Relaxed structures: Zn0.5Cd0.5S/Si0.09375Ge0.90625 on GaAs(110)

Each layer is strained to the substrate's lattice, and an alloy is one quasirandom cell.

A superlattice of the two layers (Cd16Ge58S32Si6Zn16), relaxed in r2SCAN:
128
Lattice="7.9917 0 0 0 11.302 0 0 0 31.6642" pbc="T T T"
S 1.998 4.115 0.946
Zn 3.99 5.549 0.9
S 6.106 9.808 0.938
Zn 0.034 11.247 0.891
Cd 3.946 11.247 0.919
S 5.998 4.173 0.999
Zn 0.011 5.55 0.954
S 1.876 9.688 1.063
S -0.001 1.343 2.81
Zn 6.03 2.671 2.844
Zn 1.963 2.649 2.89
S 3.876 6.815 2.866
Zn 1.963 8.149 2.874
Cd 6.041 8.129 2.865
S 3.999 1.489 2.965
S 0.132 6.692 3.009
S 6.114 4.014 4.746
S 1.989 9.547 4.74
S 1.865 3.874 4.903
Zn 0.038 5.323 4.907
Cd 3.945 5.316 4.901
S 5.993 9.677 4.86
Cd 3.946 11.143 4.874
Cd 0.039 11.164 4.865
S 3.877 1.33 6.903
Zn 1.964 2.646 6.92
Cd 6.038 2.649 6.882
S 0.002 6.566 6.889
Cd 1.952 8.185 6.871
Cd 6.044 8.179 6.884
S 0.128 1.203 7.007
S 3.996 6.705 7.004
S 1.997 4.017 8.837
S 6.113 9.802 8.825
S 5.989 4.139 8.933
Zn 0.034 5.34 8.889
Zn 3.956 5.355 8.893
S 1.863 9.661 8.932
Zn 0.033 11.137 8.902
Cd 3.947 11.115 8.926
S 0.001 1.335 10.706
Zn 6.029 2.666 10.735
S 3.87 6.815 10.708
Cd 6.039 8.134 10.735
Zn 1.956 8.162 10.73
S 3.996 1.469 10.844
Zn 1.963 2.659 10.755
S 0.13 6.685 10.814
S 6.105 4.014 12.62
S 1.989 9.546 12.587
Zn 0.036 5.317 12.743
S 5.985 9.676 12.718
S 1.87 3.868 12.767
Cd 3.942 5.333 12.776
Cd 0.033 11.126 12.753
Cd 3.942 11.122 12.768
S 0.004 6.714 14.679
S 3.871 1.312 14.843
Cd 5.986 2.802 14.845
S 3.995 6.839 14.845
S 0.101 1.266 14.927
Zn 1.982 2.771 14.861
Cd 1.944 8.415 14.868
Cd 6.052 8.396 14.909
Ge 1.996 4.297 16.725
Ge 5.991 4.381 16.823
Ge 0.02 5.724 16.822
Ge 1.939 10.079 16.807
Ge 6.052 10.118 16.789
Ge 3.977 0.128 16.869
Si 0.019 0.195 16.88
Ge 3.97 5.728 16.889
Ge 0.007 7.313 18.72
Si 0.006 1.641 18.758
Ge 3.993 1.665 18.773
Ge 1.964 3.036 18.812
Ge 6.03 3.028 18.833
Ge 3.988 7.323 18.755
Ge 1.993 8.73 18.821
Ge 5.998 8.737 18.798
Ge 0.004 0.248 20.733
Ge 0.004 5.874 20.725
Ge 3.996 5.872 20.748
Ge 3.994 0.224 20.754
Ge 1.992 4.444 20.811
Ge 6.003 4.46 20.803
Ge 1.992 10.124 20.811
Ge 6.002 10.125 20.802
Ge 3.969 1.673 22.73
Ge 0.002 7.288 22.728
Ge 3.999 7.3 22.748
Ge 0.032 1.646 22.763
Ge 6.003 3.049 22.79
Si 1.994 3.053 22.773
Ge 1.99 8.71 22.797
Ge 6.008 8.711 22.786
Ge 3.992 0.231 24.702
Si 0.009 0.257 24.74
Ge 1.998 4.432 24.741
Ge 0.009 5.866 24.72
Ge 3.994 5.86 24.727
Ge 6.002 4.458 24.779
Ge 1.967 10.149 24.777
Ge 6.029 10.161 24.755
Si 0.007 1.613 26.672
Ge 3.997 1.625 26.692
Ge 1.972 3.011 26.75
Ge 0.008 7.295 26.705
Ge 3.998 7.291 26.703
Ge 6 8.713 26.737
Ge 6.026 3.005 26.753
Ge 2.002 8.708 26.762
Ge 3.994 0.239 28.69
Ge 0.01 0.264 28.656
Ge 6.01 4.47 28.728
Ge 0.009 5.88 28.688
Ge 3.994 5.873 28.69
Ge 6.006 10.137 28.736
Ge 1.988 4.448 28.757
Ge 1.993 10.126 28.764
Ge 6.023 2.936 30.644
Ge 6.019 8.559 30.623
Ge 0.062 1.535 30.741
Ge 3.952 1.627 30.681
Si 1.984 2.979 30.67
Ge 1.978 8.542 30.664
Ge 7.989 7.116 30.78
Ge 4.005 7.153 30.77
